Relaxed surfaces of VSc15Ru8Pt8 (F-43m)

Miller indices refer to the conventional cell with roughly a = 12.8 Å. A slab's termination, or an adsorbate's site, needn't be the most stable one. Unless it was free, the lattice is the bulk crystal's, which may come from another functional.

A (100) slab (16 Pt, 16 Ru, 30 Sc and 2 V atoms, net moment 2.5 μB), relaxed in r2SCAN with the first 24 atoms held:
64
Lattice="9.0971 0 0 0 9.0971 0 0 0 27.7653" pbc="T T F"
Sc 0 0 12.23
Sc 4.549 0 12.266
Sc 2.275 2.273 12.266
Sc 6.822 2.273 12.266
Sc 0 4.549 12.266
Sc 4.549 4.549 12.303
Sc 2.275 6.824 12.266
Sc 6.822 6.824 12.266
Ru 2.273 0 13.876
Ru 6.824 0 13.876
Pt 0 2.277 13.873
Pt 4.549 2.286 13.883
Ru 2.303 4.549 13.895
Ru 6.794 4.549 13.895
Pt 0 6.821 13.873
Pt 4.549 6.811 13.883
Sc 0 0 15.483
Sc 4.549 0 15.481
Sc 2.3 2.3 15.483
Sc 6.797 2.3 15.483
Sc 0 4.549 15.484
V 4.549 4.549 15.483
Sc 2.3 6.797 15.483
Sc 6.797 6.797 15.483
Pt 0 2.205 7.67
Ru 1.793 9.07 7.795
Ru 7.304 9.07 7.795
Sc 4.549 9.031 8.911
Sc 2.27 2.211 9.014
Sc 6.827 2.211 9.014
Sc 0 4.432 9.045
Sc 2.176 6.908 9.004
Sc 6.921 6.908 9.004
V 0 9.032 9.143
Sc 4.549 4.585 9.172
Ru 0 2.221 10.625
Ru 4.549 2.287 10.554
Pt 2.261 4.556 10.605
Pt 6.836 4.556 10.605
Ru 4.549 6.815 10.551
Ru 0 6.853 10.577
Pt 2.305 9.094 10.649
Pt 6.792 9.094 10.649
Ru 4.549 2.275 17.042
Pt 2.265 4.548 17.031
Pt 6.832 4.548 17.031
Ru 4.549 6.835 17.032
Pt 2.292 0.005 17.119
Pt 6.805 0.005 17.119
Ru 0 2.217 17.12
Ru 0 6.837 17.066
Sc 4.549 4.563 18.584
Sc 0 9.034 18.633
Sc 2.246 2.328 18.746
Sc 6.851 2.328 18.746
Sc 4.549 0.019 18.798
Sc 0 4.468 18.811
Sc 2.266 6.795 18.751
Sc 6.831 6.795 18.751
Ru 2.322 4.536 19.914
Ru 6.775 4.536 19.914
Pt 4.549 2.357 20.021
Pt 4.549 6.787 20.041
Pt 0 6.814 20.066

A (100) slab (16 Pt, 16 Ru, 30 Sc and 2 V atoms, net moment 2.7 μB), relaxed in r2SCAN with the first 32 atoms held:
64
Lattice="9.0971 0 0 0 9.0971 0 0 0 26.1953" pbc="T T F"
Ru 0 2.246 10.648
Ru 0 6.851 10.648
Pt 2.263 0 10.66
Pt 6.834 0 10.66
Ru 4.549 2.276 10.667
Pt 2.272 4.549 10.67
Pt 6.825 4.549 10.67
Ru 4.549 6.821 10.667
Sc 0 0 12.239
Sc 4.549 0 12.276
Sc 2.275 2.273 12.276
Sc 6.822 2.273 12.276
Sc 0 4.549 12.276
Sc 4.549 4.549 12.313
Sc 2.275 6.824 12.276
Sc 6.822 6.824 12.276
Ru 2.273 0 13.885
Ru 6.824 0 13.885
Pt 0 2.277 13.883
Pt 4.549 2.286 13.892
Ru 2.303 4.549 13.904
Ru 6.794 4.549 13.904
Pt 0 6.821 13.883
Pt 4.549 6.811 13.892
Sc 0 0 15.492
Sc 4.549 0 15.491
Sc 2.3 2.3 15.492
Sc 6.797 2.3 15.492
Sc 0 4.549 15.494
V 4.549 4.549 15.492
Sc 2.3 6.797 15.492
Sc 6.797 6.797 15.492
Pt 4.549 2.324 7.643
Pt 4.549 6.773 7.643
Pt 0 2.255 7.681
Ru 2.243 4.549 7.709
Ru 6.855 4.549 7.709
Pt 0 6.842 7.681
Ru 1.843 0 7.755
Ru 7.254 0 7.755
Sc 4.549 0 8.91
V 0 0 9.041
Sc 2.269 2.285 9.01
Sc 6.829 2.285 9.01
Sc 0 4.549 9.001
Sc 4.549 4.549 9.021
Sc 2.269 6.812 9.01
Sc 6.829 6.812 9.01
Pt 2.274 0 17.161
Pt 6.823 0 17.161
Ru 4.549 2.275 17.22
Pt 2.264 4.549 17.151
Pt 6.833 4.549 17.151
Ru 4.549 6.822 17.22
Ru 0 2.272 17.26
Ru 0 6.825 17.26
Sc 4.549 4.549 18.575
Sc 0 0 18.685
Sc 4.549 0 18.675
Sc 2.283 2.274 18.682
Sc 6.814 2.274 18.682
Sc 0 4.549 18.681
Sc 2.283 6.823 18.682
Sc 6.814 6.823 18.682
